Relaxed crystal structures

Pd5HgSe (P4/mmm), relaxed in PBEsol:
{"group": "P4/mmm", "cell": {"a": 4.003, "c": 7.031}, "sites": [["Pd", "1a", 0, 0, 0], ["Pd", "4i", 0, 0.5, 0.2871], ["Hg", "1c", 0.5, 0.5, 0], ["Se", "1b", 0, 0, 0.5]]}

Pd3Sn2Se2 (R-3m), relaxed in PBEsol:
{"group": "R-3m", "cell": {"a": 5.791, "c": 14.193}, "sites": [["Pd", "9d", 0.5, 0, 0.5], ["Sn", "3a", 0, 0, 0], ["Sn", "3b", 0, 0, 0.5], ["Se", "6c", 0, 0, 0.2936]]}

RhPd4InSe (P4/mmm), relaxed in PBEsol:
{"group": "P4/mmm", "cell": {"a": 3.959, "c": 7.101}, "sites": [["Rh", "1a", 0, 0, 0], ["Pd", "4i", 0, 0.5, 0.2798], ["In", "1c", 0.5, 0.5, 0], ["Se", "1b", 0, 0, 0.5]]}

Pd4PtZnSe (P4/mmm), relaxed in r2SCAN:
{"group": "P4/mmm", "cell": {"a": 3.939, "c": 7.092}, "sites": [["Pt", "1a", 0, 0, 0], ["Pd", "4i", 0, 0.5, 0.2695], ["Zn", "1c", 0.5, 0.5, 0], ["Se", "1b", 0, 0, 0.5]]}

Pd3Pt2ZnSe (Pmm2), relaxed in PBEsol:
{"group": "Pmm2", "cell": {"a": 3.934, "b": 3.897, "c": 7.04}, "sites": [["Pt", "1a", 0, 0, 0], ["Pt", "1b", 0, 0.5, 0.2686], ["Pd", "1b", 0, 0.5, 0.7305], ["Pd", "1c", 0.5, 0, 0.2731], ["Pd", "1c", 0.5, 0, 0.7277], ["Zn", "1d", 0.5, 0.5, -0.0011], ["Se", "1a", 0, 0, 0.5003]]}

MgPd4PtSe (P4/mmm), relaxed in PBEsol:
{"group": "P4/mmm", "cell": {"a": 3.958, "c": 6.981}, "sites": [["Pt", "1a", 0, 0, 0], ["Pd", "4i", 0, 0.5, 0.2777], ["Mg", "1c", 0.5, 0.5, 0], ["Se", "1b", 0, 0, 0.5]]}

Pd4PtHgSe (P4/mmm), relaxed in r2SCAN:
{"group": "P4/mmm", "cell": {"a": 4.039, "c": 7.131}, "sites": [["Pt", "1a", 0, 0, 0], ["Pd", "4i", 0, 0.5, 0.2842], ["Hg", "1c", 0.5, 0.5, 0], ["Se", "1b", 0, 0, 0.5]]}
